Relaxed structures from a DFT study of these cases:
- Fe (Im-3m)
- pseudomorphic Fe on bare TiN(111), ending in Ti

They can include metastable forms and reference structures, such as a clean host or a free molecule. Learned potentials proposed many of the starting structures, and made any amorphous part.

Whole layers (FeN3OTi4, net moment 2.8 μB), relaxed in r2SCAN+rVV10 with the first 4 atoms held:
9
Lattice="2.5869 -1.4935 0 0 2.9871 0 0 0 30.2" pbc="T T F"
O 0 0 2
Ti 1.725 0 2.95
N 0.862 1.494 4.169
Ti 0 0 5.389
N 1.724 0.001 6.622
Ti 0.861 1.497 7.847
N 0 0 9.059
Ti 1.715 0.017 10.247
Fe 0.935 1.367 12.272

Whole layers (FeN3OTi4, net moment 2.8 μB), relaxed in r2SCAN+rVV10 with the first 4 atoms held:
9
Lattice="2.5869 -1.4935 0 0 2.9871 0 0 0 30.2" pbc="T T F"
O 0 0 2
Ti 1.725 0 2.95
N 0.862 1.494 4.169
Ti 0 0 5.389
N 1.725 0 6.624
Ti 0.862 1.494 7.858
N 0 0 9.079
Ti 1.725 0 10.206
Fe 1.725 0 12.623

Whole layers (FeN3OTi4, net moment 2.7 μB), relaxed in r2SCAN+rVV10 with the first 4 atoms held:
9
Lattice="2.5869 -1.4935 0 0 2.9871 0 0 0 30.2" pbc="T T F"
O 0 0 2
Ti 1.725 0 2.95
N 0.862 1.494 4.169
Ti 0 0 5.389
N 1.725 -0.001 6.621
Ti 0.862 1.493 7.848
N 2.586 -1.492 9.059
Ti 1.735 -0.017 10.248
Fe 0.774 1.647 12.262

Whole layers (FeN3OTi4, net moment 2.1 μB), relaxed in PBEsol with the first 4 atoms held:
9
Lattice="2.5869 -1.4935 0 0 2.9871 0 0 0 30.2" pbc="T T F"
O 0 0 2
Ti 1.725 0 2.95
N 0.862 1.494 4.169
Ti 0 0 5.389
N 1.724 0 6.606
Ti 0.869 1.494 7.824
N 2.585 1.494 9.025
Ti 1.681 0 10.206
Fe 1.391 1.494 12.115

Whole layers (FeN3OTi4, net moment 2.1 μB), relaxed in rev-vdW-DF2 with the first 4 atoms held:
9
Lattice="2.5869 -1.4935 0 0 2.9871 0 0 0 30.2" pbc="T T F"
O 0 0 2
Ti 1.725 0 2.95
N 0.862 1.494 4.169
Ti 0 0 5.389
N 1.724 -0.001 6.624
Ti 0.858 1.486 7.855
N 0 0 9.065
Ti 1.746 0.036 10.263
Fe 0.599 1.036 12.197

Whole layers (FeN3OTi4, net moment 2.7 μB), relaxed in RPBE with the first 4 atoms held:
9
Lattice="2.5869 -1.4935 0 0 2.9871 0 0 0 30.2" pbc="T T F"
O 0 0 2
Ti 1.725 0 2.95
N 0.862 1.494 4.169
Ti 0 0 5.389
N 1.724 0.001 6.655
Ti 0.862 1.495 7.9
N 0.001 2.985 9.143
Ti 1.714 0.018 10.337
Fe 0.944 1.363 12.403

Whole layers (FeN3OTi4, net moment 2.7 μB), relaxed in r2SCAN+rVV10 with the first 4 atoms held:
9
Lattice="2.5869 -1.4935 0 0 2.9871 0 0 0 30.2" pbc="T T F"
O 0 0 2
Ti 1.725 0 2.95
N 0.862 1.494 4.169
Ti 0 0 5.389
N 1.724 0 6.621
Ti 0.862 1.494 7.848
N 0.001 0 9.059
Ti 1.704 0.001 10.248
Fe 1.037 1.493 12.263

Whole layers (FeN3OTi4, net moment 2.7 μB), relaxed in r2SCAN+rVV10 with the first 4 atoms held:
9
Lattice="2.5869 -1.4935 0 0 2.9871 0 0 0 30.2" pbc="T T F"
O 0 0 2
Ti 1.725 0 2.95
N 0.862 1.494 4.169
Ti 0 0 5.389
N 1.725 0.001 6.621
Ti 0.862 1.494 7.848
N 2.586 1.492 9.059
Ti 1.734 0.017 10.248
Fe 0.776 1.34 12.263

Whole layers (FeN3OTi4, net moment 2.8 μB), relaxed in r2SCAN+rVV10 with the first 4 atoms held:
9
Lattice="2.5869 -1.4935 0 0 2.9871 0 0 0 30.2" pbc="T T F"
O 0 0 2
Ti 1.725 0 2.95
N 0.862 1.494 4.169
Ti 0 0 5.389
N 1.726 0 6.621
Ti 0.866 1.494 7.847
N 0 0 9.059
Ti 1.745 0 10.247
Fe 0.718 1.494 12.27

Whole layers (Fe2N3OTi4, net moment 5.8 μB), relaxed in r2SCAN+rVV10 with the first 4 atoms held:
10
Lattice="2.5869 -1.4935 0 0 2.9871 0 0 0 30.2" pbc="T T F"
O 0 0 2
Ti 1.725 0 2.95
N 0.862 1.494 4.169
Ti 0 0 5.389
N 1.725 0 6.621
Ti 0.862 1.494 7.846
N 0 0 9.068
Ti 1.725 0 10.232
Fe 0.863 1.495 12.341
Fe 1.726 0.002 13.987

Whole layers (Fe2N3OTi4, net moment 5.8 μB), relaxed in r2SCAN+rVV10 with the first 4 atoms held:
10
Lattice="2.5869 -1.4935 0 0 2.9871 0 0 0 30.2" pbc="T T F"
O 0 0 2
Ti 1.725 0 2.95
N 0.862 1.494 4.169
Ti 0 0 5.389
N 1.725 0 6.625
Ti 0.862 1.493 7.874
N 0 0 9.057
Ti 1.725 0 10.233
Fe 2.587 -1.493 12.381
Fe 1.724 0.001 14.018

Whole layers (Fe2N3OTi4, net moment 5.8 μB), relaxed in r2SCAN+rVV10 with the first 4 atoms held:
10
Lattice="2.5869 -1.4935 0 0 2.9871 0 0 0 30.2" pbc="T T F"
O 0 0 2
Ti 1.725 0 2.95
N 0.862 1.494 4.169
Ti 0 0 5.389
N 1.725 0 6.621
Ti 0.862 1.493 7.848
N 0 0 9.066
Ti 1.725 0 10.235
Fe 0.863 1.493 12.328
Fe 0 0 14.047

Whole layers (Fe2N3OTi4, net moment 5.2 μB), relaxed in PBEsol with the first 4 atoms held:
10
Lattice="2.5869 -1.4935 0 0 2.9871 0 0 0 30.2" pbc="T T F"
O 0 0 2
Ti 1.725 0 2.95
N 0.862 1.494 4.169
Ti 0 0 5.389
N 1.725 0 6.607
Ti 0.862 1.494 7.822
N 0 0 9.041
Ti 1.725 0 10.186
Fe 0.862 1.493 12.207
Fe 0 0 13.821

Whole layers (Fe2N3OTi4, net moment 5.2 μB), relaxed in rev-vdW-DF2 with the first 4 atoms held:
10
Lattice="2.5869 -1.4935 0 0 2.9871 0 0 0 30.2" pbc="T T F"
O 0 0 2
Ti 1.725 0 2.95
N 0.862 1.494 4.169
Ti 0 0 5.389
N 1.725 0 6.625
Ti 0.862 1.494 7.852
N 0 0 9.081
Ti 1.725 0 10.245
Fe 0.862 1.494 12.28
Fe 0 0 13.93

Whole layers (Fe2N3OTi4, net moment 5.4 μB), relaxed in RPBE with the first 4 atoms held:
10
Lattice="2.5869 -1.4935 0 0 2.9871 0 0 0 30.2" pbc="T T F"
O 0 0 2
Ti 1.725 0 2.95
N 0.862 1.494 4.169
Ti 0 0 5.389
N 1.725 0 6.655
Ti 0.862 1.494 7.904
N 0 0 9.149
Ti 1.725 0 10.329
Fe 0.862 1.493 12.456
Fe 0 0 14.184

Whole layers (Fe3N3OTi4, net moment 8.6 μB), relaxed in r2SCAN+rVV10 with the first 4 atoms held:
11
Lattice="2.5869 -1.4935 0 0 2.9871 0 0 0 30.2" pbc="T T F"
O 0 0 2
Ti 1.725 0 2.95
N 0.862 1.494 4.169
Ti 0 0 5.389
N 1.724 0 6.621
Ti 0.862 1.494 7.844
N 0 0 9.06
Ti 1.724 0 10.242
Fe 0.863 1.493 12.294
Fe 0 0 14.086
Fe 0.863 1.494 15.776

Whole layers (Fe3N3OTi4, net moment 8.6 μB), relaxed in r2SCAN+rVV10 with the first 4 atoms held:
11
Lattice="2.5869 -1.4935 0 0 2.9871 0 0 0 30.2" pbc="T T F"
O 0 0 2
Ti 1.725 0 2.95
N 0.862 1.494 4.169
Ti 0 0 5.389
N 1.725 0.001 6.623
Ti 0.86 1.49 7.85
N 2.586 1.493 9.065
Ti 1.737 0.022 10.234
Fe 0.705 1.22 12.358
Fe 1.574 -0.261 14.163
Fe 2.43 1.223 15.918

Whole layers (Fe3N3OTi4, net moment 8.5 μB), relaxed in r2SCAN+rVV10 with the first 4 atoms held:
11
Lattice="2.5869 -1.4935 0 0 2.9871 0 0 0 30.2" pbc="T T F"
O 0 0 2
Ti 1.725 0 2.95
N 0.862 1.494 4.169
Ti 0 0 5.389
N 1.724 0 6.62
Ti 0.862 1.493 7.835
N 2.587 -1.494 9.058
Ti 1.724 0.001 10.245
Fe 0.858 1.485 12.263
Fe 1.72 -0.008 14.006
Fe 0.857 1.483 15.711

Whole layers (Fe3N3OTi4, net moment 8.6 μB), relaxed in r2SCAN+rVV10 with the first 4 atoms held:
11
Lattice="2.5869 -1.4935 0 0 2.9871 0 0 0 30.2" pbc="T T F"
O 0 0 2
Ti 1.725 0 2.95
N 0.862 1.494 4.169
Ti 0 0 5.389
N 1.724 0 6.623
Ti 0.866 1.494 7.85
N 0.001 0 9.065
Ti 1.7 0 10.234
Fe 1.163 1.493 12.356
Fe 2.012 0.001 14.16
Fe 0.298 0.003 15.915

Whole layers (Fe3N3OTi4, net moment 8.5 μB), relaxed in r2SCAN+rVV10 with the first 4 atoms held:
11
Lattice="2.5869 -1.4935 0 0 2.9871 0 0 0 30.2" pbc="T T F"
O 0 0 2
Ti 1.725 0 2.95
N 0.862 1.494 4.169
Ti 0 0 5.389
N 1.724 0 6.622
Ti 0.862 1.493 7.871
N 2.586 1.493 9.05
Ti 1.723 0 10.24
Fe 2.575 1.496 12.272
Fe 1.713 0.001 14.018
Fe 2.575 1.495 15.724

Whole layers (Fe3N3OTi4, net moment 7.8 μB), relaxed in PBEsol with the first 4 atoms held:
11
Lattice="2.5869 -1.4935 0 0 2.9871 0 0 0 30.2" pbc="T T F"
O 0 0 2
Ti 1.725 0 2.95
N 0.862 1.494 4.169
Ti 0 0 5.389
N 1.725 0 6.605
Ti 0.862 1.494 7.816
N 0 0 9.036
Ti 1.725 0 10.191
Fe 0.862 1.493 12.183
Fe 0 0 13.952
Fe 1.725 0 15.629

Whole layers (Fe3N3OTi4, net moment 7.8 μB), relaxed in rev-vdW-DF2 with the first 4 atoms held:
11
Lattice="2.5869 -1.4935 0 0 2.9871 0 0 0 30.2" pbc="T T F"
O 0 0 2
Ti 1.725 0 2.95
N 0.862 1.494 4.169
Ti 0 0 5.389
N 1.725 0 6.623
Ti 0.862 1.494 7.846
N 0 0 9.076
Ti 1.725 0 10.25
Fe 0.862 1.493 12.254
Fe 0 0 14.052
Fe 1.725 0 15.761

Whole layers (Fe3N3OTi4, net moment 8.1 μB), relaxed in RPBE with the first 4 atoms held:
11
Lattice="2.5869 -1.4935 0 0 2.9871 0 0 0 30.2" pbc="T T F"
O 0 0 2
Ti 1.725 0 2.95
N 0.862 1.494 4.169
Ti 0 0 5.389
N 1.725 0 6.655
Ti 0.862 1.494 7.9
N 0 0 9.145
Ti 1.725 0 10.329
Fe 0.862 1.493 12.447
Fe 0 0 14.323
Fe 1.725 0 16.104

Whole layers (Fe3N3OTi4, net moment 8.7 μB), relaxed in r2SCAN+rVV10 with the first 4 atoms held:
11
Lattice="2.5869 -1.4935 0 0 2.9871 0 0 0 30.2" pbc="T T F"
O 0 0 2
Ti 1.725 0 2.95
N 0.862 1.494 4.169
Ti 0 0 5.389
N 1.725 0 6.622
Ti 0.862 1.494 7.847
N 0 0 9.064
Ti 1.725 0 10.235
Fe 0.862 1.494 12.337
Fe 0 0 14.168
Fe 1.725 0 15.914
